Relaxed structures from a DFT study of Ti on Ru's site at the basal ⟨a⟩ edge dislocation in Ru (P63/mmc)

They can include metastable forms and reference structures, such as a clean host or a free molecule. Learned potentials proposed many of the starting structures, and made any amorphous part.

The defect in the dipole's cell (Ru743Ti), relaxed in PBEsol with the first 498 atoms held:
744
Lattice="41.8698 0 0 0.0729 25.5336 2.3305 0 0 9.3219" pbc="T T T"
Ru 9.901 5.577 0.554
Ru 4.471 1.298 0.74
Ru 15.733 1.311 0.733
Ru 7.262 1.406 0.698
Ru 10.095 1.443 0.69
Ru 12.938 1.419 0.696
Ru 4.173 5.471 0.749
Ru 16.022 5.474 0.738
Ru 7.103 5.578 0.681
Ru 13.245 5.621 0.669
Ru 40.768 1.008 0.784
Ru 1.676 1.15 0.764
Ru 18.534 1.159 0.763
Ru 32.416 4.92 0.789
Ru 26.981 4.971 0.786
Ru 35.134 4.976 0.785
Ru 24.264 5.072 0.781
Ru 37.849 5.077 0.781
Ru 21.541 5.201 0.775
Ru 40.57 5.202 0.775
Ru 1.43 5.335 0.768
Ru 18.815 5.339 0.767
Ru 8.628 3.496 1.405
Ru 11.547 3.532 1.365
Ru 0.19 3.17 1.537
Ru 20.036 3.173 1.536
Ru 2.963 3.311 1.514
Ru 17.249 3.324 1.504
Ru 5.788 3.47 1.456
Ru 14.428 3.473 1.461
Ru 31.063 7.032 1.546
Ru 25.691 7.139 1.548
Ru 28.376 7.061 1.546
Ru 33.751 7.065 1.547
Ru 36.436 7.144 1.549
Ru 36.339 11.405 1.531
Ru 38.963 11.541 1.546
Ru 36.548 2.911 1.566
Ru 22.799 3.031 1.552
Ru 39.3 3.033 1.553
Ru 23.013 7.254 1.551
Ru 39.115 7.257 1.551
Ru 20.35 7.39 1.56
Ru 41.782 7.389 1.557
Ru 2.553 7.53 1.575
Ru 17.712 7.539 1.58
Ru 5.15 7.698 1.622
Ru 15.136 7.723 1.636
Ru 20.576 11.691 1.563
Ru 41.578 11.687 1.561
Ru 2.316 11.837 1.58
Ru 17.971 11.848 1.583
Ru 4.92 11.984 1.602
Ru 15.368 11.998 1.605
Ru 7.533 12.089 1.621
Ru 10.146 12.115 1.636
Ru 12.755 12.094 1.623
Ru 41.43 16 1.55
Ru 2.19 16.139 1.56
Ru 18.112 16.15 1.561
Ru 4.835 16.262 1.568
Ru 7.493 16.35 1.574
Ru 15.468 16.273 1.569
Ru 10.153 16.38 1.577
Ru 12.812 16.356 1.575
Ru 7.663 7.888 1.708
Ru 12.62 7.874 1.74
Ru 10.159 7.818 1.769
Ru 11.422 5.6 2.842
Ru 8.68 5.588 2.918
Ru 8.665 1.425 3.028
Ru 11.523 1.447 3.008
Ru 14.332 1.374 3.049
Ru 5.598 5.536 3.048
Ru 39.378 0.937 3.123
Ru 0.287 1.079 3.105
Ru 19.927 1.083 3.104
Ru 3.072 1.224 3.084
Ru 17.135 1.235 3.081
Ru 5.876 1.366 3.051
Ru 33.775 4.941 3.117
Ru 25.622 5.018 3.114
Ru 36.492 5.023 3.114
Ru 22.904 5.135 3.109
Ru 39.209 5.138 3.109
Ru 0.062 5.268 3.103
Ru 20.179 5.269 3.102
Ru 2.804 5.402 3.094
Ru 17.424 5.408 3.087
Ru 14.637 5.551 3.055
Ru 28.409 9.181 3.082
Ru 31.069 9.156 3.08
Ru 33.728 9.185 3.083
Ru 25.753 9.265 3.088
Ru 36.386 9.271 3.089
Ru 23.11 9.389 3.096
Ru 39.031 9.393 3.096
Ru 20.483 9.535 3.108
Ru 41.662 9.532 3.106
Ru 2.405 9.682 3.123
Ru 17.877 9.694 3.126
Ru 38.906 13.695 3.076
Ru 20.646 13.848 3.094
Ru 41.514 13.845 3.095
Ru 2.259 13.991 3.11
Ru 18.035 14.002 3.112
Ru 4.883 14.128 3.126
Ru 15.413 14.139 3.127
Ru 7.516 14.218 3.138
Ru 12.781 14.225 3.141
Ru 10.149 14.255 3.145
Ru 41.309 18.143 3.099
Ru 2.106 18.274 3.105
Ru 18.208 18.285 3.106
Ru 4.784 18.389 3.108
Ru 15.529 18.399 3.109
Ru 7.47 18.469 3.11
Ru 10.157 18.503 3.111
Ru 12.845 18.476 3.11
Ru 41.029 22.362 3.119
Ru 1.918 22.499 3.104
Ru 18.419 22.509 3.104
Ru 4.67 22.621 3.091
Ru 15.664 22.633 3.09
Ru 7.418 22.709 3.08
Ru 10.166 22.745 3.076
Ru 12.916 22.717 3.08
Ru 4.992 9.849 3.151
Ru 15.295 9.866 3.158
Ru 7.577 9.971 3.202
Ru 10.145 9.992 3.228
Ru 12.716 9.982 3.209
Ru 10.095 3.496 3.707
Ru 12.965 3.523 3.729
Ru 4.374 3.387 3.818
Ru 15.847 3.402 3.819
Ru 7.219 3.535 3.766
Ru 6.004 24.78 3.836
Ru 14.339 24.794 3.835
Ru 8.776 24.852 3.818
Ru 11.563 24.857 3.816
Ru 37.924 2.969 3.89
Ru 21.42 3.101 3.875
Ru 40.679 3.101 3.876
Ru 1.574 3.241 3.858
Ru 18.645 3.248 3.851
Ru 29.719 7.038 3.877
Ru 32.407 7.041 3.877
Ru 27.032 7.095 3.877
Ru 35.094 7.098 3.878
Ru 24.351 7.192 3.88
Ru 37.776 7.198 3.88
Ru 21.679 7.32 3.885
Ru 40.451 7.322 3.884
Ru 1.236 7.458 3.894
Ru 19.028 7.463 3.896
Ru 3.858 7.61 3.922
Ru 16.419 7.627 3.931
Ru 37.652 11.47 3.869
Ru 21.881 11.614 3.884
Ru 40.271 11.614 3.884
Ru 1.012 11.762 3.901
Ru 19.273 11.769 3.903
Ru 3.618 11.914 3.922
Ru 16.671 11.926 3.925
Ru 6.225 12.043 3.942
Ru 14.065 12.057 3.946
Ru 40.121 15.926 3.873
Ru 0.873 16.07 3.886
Ru 19.427 16.079 3.886
Ru 3.511 16.205 3.895
Ru 16.792 16.215 3.895
Ru 6.163 16.311 3.901
Ru 14.141 16.321 3.902
Ru 8.823 16.374 3.906
Ru 11.482 16.376 3.906
Ru 0.649 20.329 3.881
Ru 3.369 20.455 3.876
Ru 16.955 20.466 3.876
Ru 6.086 20.557 3.871
Ru 8.803 20.618 3.868
Ru 11.521 20.618 3.868
Ru 14.239 20.567 3.871
Ru 39.541 24.381 3.892
Ru 0.451 24.524 3.873
Ru 19.899 24.53 3.872
Ru 3.228 24.663 3.855
Ru 17.116 24.674 3.852
Ru 6.408 7.809 3.983
Ru 13.884 7.835 4.021
Ru 8.841 12.116 3.961
Ru 11.449 12.112 3.962
Ru 8.9 7.882 4.086
Ru 11.399 7.853 4.086
Ru 10.269 5.571 5.209
Ru 13.051 5.58 5.301
Ru 40.768 1.008 5.445
Ru 1.677 1.151 5.426
Ru 18.533 1.158 5.423
Ru 4.471 1.296 5.399
Ru 15.732 1.314 5.398
Ru 7.263 1.408 5.362
Ru 10.099 1.441 5.35
Ru 12.938 1.415 5.354
Ru 32.417 4.917 5.449
Ru 26.981 4.971 5.446
Ru 35.133 4.976 5.447
Ru 24.264 5.072 5.442
Ru 37.85 5.078 5.442
Ru 21.542 5.2 5.436
Ru 40.57 5.203 5.437
Ru 1.424 5.335 5.429
Ru 18.805 5.34 5.428
Ru 4.2 5.466 5.408
Ru 16.055 5.485 5.403
Ru 6.974 5.611 5.356
Ru 27.08 9.217 5.416
Ru 29.738 9.161 5.411
Ru 32.398 9.161 5.412
Ru 35.058 9.222 5.416
Ru 24.429 9.324 5.422
Ru 37.711 9.328 5.423
Ru 21.794 9.461 5.431
Ru 40.349 9.462 5.431
Ru 1.101 9.605 5.444
Ru 19.177 9.613 5.447
Ru 40.21 13.77 5.416
Ru 0.951 13.918 5.433
Ru 19.341 13.926 5.434
Ru 3.57 14.062 5.449
Ru 0.77 18.21 5.434
Ru 3.444 18.335 5.437
Ru 16.87 18.346 5.438
Ru 6.126 18.435 5.439
Ru 14.188 18.442 5.44
Ru 8.813 18.493 5.441
Ru 11.502 18.498 5.441
Ru 0.54 22.431 5.442
Ru 3.295 22.563 5.428
Ru 17.041 22.574 5.428
Ru 6.044 22.671 5.416
Ru 8.793 22.734 5.408
Ru 11.54 22.739 5.406
Ru 14.29 22.681 5.415
Ru 3.703 9.761 5.466
Ru 16.585 9.782 5.469
Ru 6.28 9.925 5.505
Ru 14.003 9.938 5.516
Ru 16.725 14.076 5.45
Ru 6.198 14.183 5.463
Ru 8.833 14.246 5.474
Ru 14.098 14.19 5.466
Ru 11.465 14.251 5.474
Ru 8.864 9.995 5.552
Ru 11.425 9.997 5.553
Ru 8.654 3.524 6.037
Ru 5.778 3.46 6.131
Ru 11.563 3.492 6.06
Ru 14.411 3.491 6.104
Ru 10.173 24.868 6.145
Ru 36.549 2.911 6.227
Ru 22.8 3.03 6.213
Ru 39.301 3.033 6.214
Ru 0.189 3.17 6.199
Ru 20.034 3.174 6.195
Ru 2.968 3.313 6.171
Ru 17.253 3.323 6.17
Ru 31.063 7.032 6.207
Ru 25.691 7.139 6.209
Ru 28.375 7.061 6.207
Ru 33.75 7.065 6.208
Ru 36.436 7.144 6.209
Ru 23.013 7.254 6.212
Ru 39.115 7.258 6.212
Ru 20.35 7.39 6.219
Ru 41.782 7.389 6.219
Ru 2.556 7.528 6.234
Ru 17.717 7.541 6.242
Ru 36.338 11.404 6.192
Ru 38.963 11.541 6.207
Ru 20.576 11.691 6.224
Ru 41.578 11.687 6.222
Ru 2.316 11.837 6.241
Ru 17.971 11.849 6.244
Ru 41.43 15.999 6.211
Ru 2.19 16.139 6.221
Ru 18.112 16.15 6.222
Ru 4.835 16.262 6.229
Ru 7.493 16.349 6.235
Ru 15.468 16.273 6.23
Ru 10.152 16.38 6.238
Ru 12.812 16.356 6.235
Ru 41.158 20.264 6.215
Ru 2.01 20.394 6.209
Ru 18.316 20.404 6.209
Ru 4.727 20.509 6.204
Ru 15.597 20.52 6.204
Ru 7.445 20.594 6.2
Ru 10.162 20.626 6.198
Ru 12.879 20.6 6.2
Ru 40.931 24.453 6.213
Ru 1.84 24.595 6.194
Ru 18.507 24.604 6.193
Ru 4.617 24.726 6.174
Ru 15.727 24.736 6.174
Ru 7.388 24.823 6.159
Ru 12.949 24.831 6.153
Ru 5.148 7.696 6.282
Ru 15.139 7.734 6.302
Ru 4.92 11.984 6.263
Ru 15.369 11.998 6.266
Ru 7.533 12.088 6.28
Ru 10.145 12.115 6.297
Ru 12.755 12.094 6.286
Ru 10.139 7.82 6.431
Ru 7.669 7.877 6.381
Ru 12.633 7.89 6.387
Ru 8.727 5.606 7.514
Ru 11.46 5.591 7.553
Ru 3.073 1.223 7.745
Ru 17.135 1.237 7.741
Ru 5.872 1.363 7.715
Ru 8.673 1.441 7.674
Ru 11.529 1.432 7.689
Ru 14.325 1.382 7.705
Ru 5.578 5.539 7.727
Ru 14.614 5.551 7.693
Ru 28.409 9.181 7.743
Ru 31.068 9.156 7.74
Ru 33.728 9.184 7.744
Ru 25.753 9.266 7.749
Ru 38.906 13.695 7.737
Ru 7.418 22.709 7.742
Ru 10.167 22.744 7.737
Ru 12.915 22.716 7.74
Ru 39.378 0.937 7.785
Ru 0.286 1.079 7.766
Ru 19.926 1.083 7.765
Ru 33.775 4.941 7.779
Ru 25.622 5.018 7.775
Ru 36.492 5.023 7.775
Ru 22.904 5.135 7.77
Ru 39.209 5.138 7.77
Ru 0.06 5.268 7.764
Ru 20.178 5.269 7.763
Ru 2.807 5.401 7.752
Ru 17.427 5.41 7.752
Ru 36.386 9.271 7.75
Ru 23.109 9.389 7.757
Ru 39.031 9.393 7.757
Ru 20.483 9.535 7.768
Ru 41.662 9.532 7.768
Ru 2.405 9.682 7.783
Ru 17.878 9.694 7.788
Ru 4.992 9.846 7.812
Ru 15.296 9.871 7.82
Ru 20.646 13.849 7.755
Ru 41.515 13.844 7.756
Ru 2.259 13.991 7.771
Ru 18.035 14.002 7.772
Ru 4.883 14.127 7.786
Ru 15.413 14.14 7.789
Ru 7.516 14.219 7.8
Ru 12.781 14.225 7.801
Ru 10.149 14.255 7.806
Ru 41.309 18.143 7.761
Ru 2.105 18.275 7.767
Ru 18.207 18.285 7.767
Ru 4.785 18.389 7.769
Ru 15.53 18.399 7.77
Ru 7.469 18.47 7.771
Ru 10.158 18.503 7.772
Ru 12.845 18.476 7.771
Ru 41.028 22.362 7.781
Ru 1.919 22.499 7.765
Ru 18.419 22.508 7.765
Ru 4.671 22.622 7.751
Ru 15.664 22.633 7.752
Ru 7.572 9.978 7.861
Ru 10.147 9.992 7.889
Ru 12.711 9.979 7.872
Ru 7.233 3.523 8.403
Ru 10.09 3.501 8.373
Ru 12.978 3.547 8.415
Ru 21.419 3.101 8.536
Ru 40.678 3.101 8.538
Ru 1.576 3.241 8.517
Ru 18.647 3.249 8.515
Ru 4.365 3.387 8.488
Ru 15.836 3.402 8.469
Ru 29.719 7.039 8.538
Ru 32.407 7.04 8.538
Ru 27.032 7.094 8.539
Ru 35.094 7.1 8.539
Ru 24.351 7.193 8.541
Ru 37.776 7.197 8.541
Ru 21.679 7.32 8.545
Ru 40.451 7.322 8.545
Ru 37.652 11.469 8.53
Ru 21.881 11.613 8.545
Ru 40.271 11.614 8.545
Ru 40.12 15.926 8.534
Ru 0.873 16.071 8.547
Ru 19.428 16.078 8.547
Ru 0.649 20.33 8.542
Ru 3.37 20.455 8.537
Ru 16.956 20.466 8.537
Ru 6.086 20.557 8.532
Ru 8.803 20.615 8.529
Ru 11.521 20.622 8.529
Ru 14.238 20.566 8.532
Ru 0.45 24.524 8.534
Ru 19.899 24.531 8.533
Ru 3.229 24.663 8.515
Ru 17.116 24.675 8.513
Ru 6.003 24.781 8.498
Ru 8.778 24.85 8.479
Ru 14.338 24.793 8.495
Ru 11.565 24.858 8.479
Ru 37.923 2.969 8.551
Ru 1.237 7.458 8.554
Ru 19.03 7.463 8.559
Ru 3.858 7.607 8.583
Ru 16.42 7.631 8.595
Ru 1.012 11.762 8.562
Ru 19.273 11.769 8.564
Ru 3.618 11.912 8.583
Ru 16.671 11.928 8.587
Ru 6.224 12.047 8.604
Ru 8.841 12.112 8.62
Ru 11.449 12.118 8.625
Ru 14.064 12.053 8.607
Ru 3.511 16.204 8.556
Ru 16.792 16.216 8.557
Ru 6.163 16.312 8.562
Ru 14.141 16.32 8.564
Ru 8.823 16.373 8.567
Ru 11.483 16.377 8.567
Ru 39.541 24.382 8.554
Ru 6.411 7.811 8.66
Ru 13.888 7.837 8.66
Ru 8.905 7.877 8.739
Ru 11.405 7.865 8.753
Ru 27.08 9.218 10.076
Ru 29.738 9.159 10.072
Ru 32.398 9.162 10.073
Ru 35.058 9.221 10.077
Ru 24.429 9.323 10.083
Ru 37.71 9.328 10.084
Ru 21.794 9.461 10.093
Ru 40.349 9.461 10.092
Ru 1.102 9.605 10.105
Ru 19.177 9.613 10.107
Ru 3.701 9.763 10.126
Ru 16.581 9.779 10.133
Ru 40.21 13.77 10.077
Ru 0.951 13.918 10.094
Ru 19.341 13.926 10.095
Ru 3.57 14.063 10.11
Ru 16.725 14.075 10.112
Ru 6.198 14.181 10.124
Ru 8.833 14.248 10.134
Ru 11.465 14.249 10.136
Ru 14.098 14.192 10.126
Ru 0.77 18.21 10.094
Ru 3.444 18.335 10.098
Ru 16.87 18.346 10.099
Ru 6.126 18.434 10.101
Ru 14.188 18.444 10.101
Ru 8.813 18.495 10.102
Ru 11.502 18.497 10.102
Ru 0.54 22.431 10.102
Ru 3.295 22.563 10.089
Ru 17.041 22.575 10.089
Ru 6.044 22.671 10.077
Ru 8.793 22.735 10.068
Ru 11.541 22.739 10.069
Ru 14.289 22.68 10.076
Ru 6.283 9.923 10.167
Ru 14.004 9.938 10.177
Ru 8.863 10.001 10.21
Ru 11.424 9.991 10.218
Ru 4.617 24.724 10.837
Ru 15.725 24.739 10.833
Ru 7.392 24.823 10.816
Ru 12.953 24.833 10.817
Ru 10.167 24.869 10.807
Ru 41.159 20.264 10.876
Ru 2.01 20.394 10.87
Ru 18.316 20.404 10.87
Ru 4.728 20.509 10.865
Ru 15.597 20.52 10.865
Ru 7.445 20.593 10.861
Ru 10.162 20.626 10.859
Ru 12.88 20.6 10.861
Ru 40.932 24.453 10.874
Ru 1.84 24.595 10.855
Ru 18.506 24.604 10.854
Ru 29.662 0.649 0.821
Ru 26.894 0.723 0.812
Ru 32.444 0.67 0.821
Ru 35.221 0.76 0.813
Ru 24.105 0.863 0.798
Ru 37.996 0.876 0.799
Ru 21.319 1.01 0.782
Ru 29.698 4.912 0.784
Ru 28.437 11.306 1.52
Ru 31.071 11.275 1.518
Ru 33.707 11.312 1.524
Ru 25.805 11.396 1.533
Ru 23.185 11.536 1.547
Ru 28.495 15.547 1.47
Ru 31.062 15.521 1.459
Ru 33.639 15.563 1.487
Ru 25.917 15.668 1.509
Ru 36.215 15.704 1.519
Ru 23.338 15.845 1.537
Ru 38.811 15.854 1.538
Ru 28.308 2.806 1.57
Ru 31.053 2.78 1.572
Ru 33.798 2.824 1.569
Ru 25.561 2.899 1.562
Ru 20.735 16.004 1.551
Ru 31.024 17.647 2.934
Ru 28.457 13.432 3.044
Ru 31.071 13.403 3.036
Ru 33.687 13.446 3.05
Ru 28.578 17.624 2.979
Ru 33.528 17.668 2.999
Ru 26.069 17.818 3.028
Ru 28.282 0.678 3.149
Ru 33.835 0.714 3.147
Ru 25.5 0.791 3.136
Ru 36.609 0.816 3.136
Ru 22.713 0.937 3.121
Ru 28.341 4.932 3.115
Ru 31.056 4.904 3.116
Ru 25.846 13.535 3.059
Ru 36.298 13.555 3.061
Ru 23.248 13.69 3.078
Ru 36.052 17.857 3.059
Ru 23.497 17.999 3.083
Ru 38.663 18.003 3.088
Ru 20.866 18.149 3.098
Ru 23.956 22.219 3.138
Ru 38.272 22.226 3.135
Ru 21.179 22.369 3.118
Ru 31.052 0.65 3.154
Ru 32.641 21.993 3.205
Ru 26.79 22.052 3.18
Ru 35.48 22.092 3.173
Ru 29.698 21.914 3.25
Ru 29.786 15.515 3.79
Ru 32.348 15.524 3.798
Ru 27.204 15.583 3.819
Ru 34.93 15.623 3.838
Ru 26.936 2.845 3.896
Ru 29.681 2.782 3.904
Ru 32.425 2.795 3.903
Ru 35.175 2.866 3.897
Ru 24.182 2.962 3.886
Ru 27.12 11.341 3.857
Ru 29.754 11.283 3.851
Ru 32.389 11.286 3.851
Ru 35.024 11.354 3.859
Ru 24.493 11.462 3.87
Ru 24.63 15.758 3.858
Ru 37.512 15.779 3.86
Ru 22.039 15.926 3.875
Ru 25.155 20.061 3.905
Ru 37.07 20.068 3.902
Ru 22.394 20.201 3.888
Ru 39.802 20.195 3.89
Ru 19.674 20.339 3.882
Ru 28.304 24.083 3.941
Ru 31.142 24.07 3.932
Ru 33.971 24.127 3.931
Ru 25.487 24.221 3.907
Ru 36.766 24.251 3.909
Ru 22.684 24.383 3.888
Ru 27.902 19.874 3.98
Ru 34.241 19.963 3.961
Ru 31.469 19.885 4.074
Ru 32.282 17.617 5.282
Ru 27.314 17.685 5.324
Ru 29.787 17.677 5.257
Ru 21.319 1.01 5.444
Ru 29.699 4.91 5.447
Ru 29.765 13.41 5.37
Ru 32.379 13.417 5.375
Ru 27.15 13.475 5.384
Ru 34.994 13.494 5.387
Ru 24.546 13.608 5.398
Ru 37.6 13.625 5.401
Ru 21.946 13.77 5.417
Ru 34.78 17.756 5.358
Ru 24.788 17.913 5.394
Ru 37.355 17.933 5.406
Ru 22.183 18.077 5.423
Ru 39.982 18.072 5.427
Ru 19.538 18.218 5.433
Ru 19.796 22.44 5.441
Ru 26.89 0.728 5.468
Ru 29.666 0.654 5.484
Ru 32.442 0.675 5.484
Ru 35.223 0.764 5.47
Ru 24.106 0.863 5.458
Ru 37.997 0.876 5.46
Ru 34.06 22.035 5.532
Ru 25.361 22.142 5.485
Ru 36.882 22.159 5.478
Ru 22.566 22.293 5.458
Ru 39.655 22.293 5.457
Ru 28.268 21.93 5.554
Ru 31.188 21.994 5.552
Ru 28.496 15.544 6.128
Ru 31.062 15.52 6.119
Ru 28.308 2.806 6.231
Ru 31.052 2.78 6.234
Ru 33.799 2.825 6.231
Ru 25.561 2.9 6.223
Ru 28.437 11.308 6.184
Ru 31.071 11.277 6.181
Ru 33.707 11.314 6.185
Ru 25.805 11.397 6.195
Ru 23.185 11.536 6.208
Ru 33.64 15.558 6.151
Ru 25.913 15.663 6.175
Ru 36.22 15.7 6.181
Ru 23.337 15.844 6.197
Ru 38.811 15.853 6.2
Ru 20.734 16.004 6.213
Ru 35.695 20.004 6.246
Ru 23.776 20.132 6.224
Ru 38.432 20.132 6.225
Ru 21.031 20.271 6.215
Ru 26.908 24.136 6.247
Ru 35.372 24.189 6.248
Ru 24.082 24.305 6.228
Ru 38.158 24.318 6.23
Ru 21.291 24.458 6.21
Ru 26.523 19.975 6.262
Ru 32.706 19.958 6.345
Ru 29.717 24.048 6.282
Ru 32.563 24.095 6.266
Ru 29.965 19.9 6.44
Ru 28.584 17.651 7.591
Ru 31.023 17.65 7.602
Ru 33.528 17.668 7.646
Ru 28.459 13.439 7.706
Ru 31.07 13.414 7.701
Ru 33.687 13.443 7.711
Ru 25.848 13.539 7.722
Ru 36.297 13.558 7.724
Ru 23.248 13.69 7.738
Ru 26.066 17.816 7.703
Ru 36.053 17.859 7.722
Ru 23.498 17.999 7.743
Ru 31.051 0.648 7.816
Ru 28.282 0.676 7.809
Ru 33.836 0.716 7.81
Ru 25.497 0.795 7.797
Ru 36.61 0.817 7.797
Ru 22.712 0.938 7.782
Ru 28.342 4.931 7.777
Ru 31.055 4.906 7.778
Ru 38.662 18.002 7.75
Ru 20.866 18.149 7.759
Ru 26.781 22.057 7.836
Ru 35.484 22.092 7.826
Ru 23.96 22.22 7.802
Ru 38.271 22.227 7.797
Ru 21.178 22.369 7.778
Ru 29.702 21.938 7.931
Ru 32.645 22.033 7.886
Ru 24.182 2.962 8.548
Ru 27.121 11.345 8.518
Ru 29.754 11.283 8.511
Ru 32.388 11.288 8.512
Ru 35.024 11.356 8.52
Ru 24.494 11.463 8.531
Ru 29.78 15.531 8.455
Ru 32.352 15.524 8.466
Ru 27.206 15.598 8.483
Ru 34.928 15.63 8.499
Ru 24.631 15.759 8.519
Ru 37.512 15.778 8.523
Ru 22.039 15.926 8.536
Ru 22.394 20.201 8.549
Ru 19.674 20.339 8.543
Ru 22.684 24.383 8.549
Ru 26.936 2.846 8.559
Ru 29.681 2.775 8.565
Ru 32.425 2.795 8.565
Ru 35.175 2.866 8.559
Ru 27.923 19.879 8.598
Ru 34.242 19.97 8.597
Ru 25.164 20.065 8.569
Ru 37.07 20.071 8.566
Ru 39.801 20.195 8.55
Ru 28.31 24.095 8.591
Ru 31.127 24.057 8.607
Ru 33.981 24.146 8.591
Ru 25.485 24.227 8.567
Ru 36.766 24.253 8.568
Ru 31.462 19.899 8.693
Ru 32.256 17.648 9.942
Ru 29.797 17.709 9.894
Ru 29.765 13.412 10.032
Ru 32.378 13.417 10.038
Ru 27.152 13.476 10.045
Ru 34.993 13.494 10.047
Ru 27.326 17.705 10.004
Ru 34.774 17.772 10.018
Ru 24.547 13.609 10.059
Ru 37.599 13.626 10.062
Ru 21.947 13.769 10.077
Ru 24.793 17.915 10.052
Ru 37.35 17.936 10.069
Ru 22.183 18.076 10.083
Ru 39.981 18.072 10.087
Ru 19.539 18.218 10.095
Ru 25.366 22.146 10.148
Ru 36.884 22.159 10.143
Ru 22.562 22.295 10.117
Ru 39.655 22.294 10.117
Ru 19.797 22.44 10.102
Ru 28.217 21.977 10.19
Ru 31.206 21.963 10.237
Ru 34.073 22.051 10.179
Ru 26.545 19.985 10.924
Ru 35.668 20.016 10.907
Ru 23.767 20.131 10.883
Ru 38.442 20.131 10.886
Ru 21.034 20.271 10.876
Ru 29.718 24.027 10.945
Ru 32.566 24.096 10.931
Ru 26.898 24.155 10.916
Ru 35.375 24.192 10.912
Ru 24.08 24.307 10.887
Ru 38.158 24.318 10.89
Ru 21.291 24.458 10.871
Ru 32.905 19.905 10.995
Ti 29.662 19.932 11.072
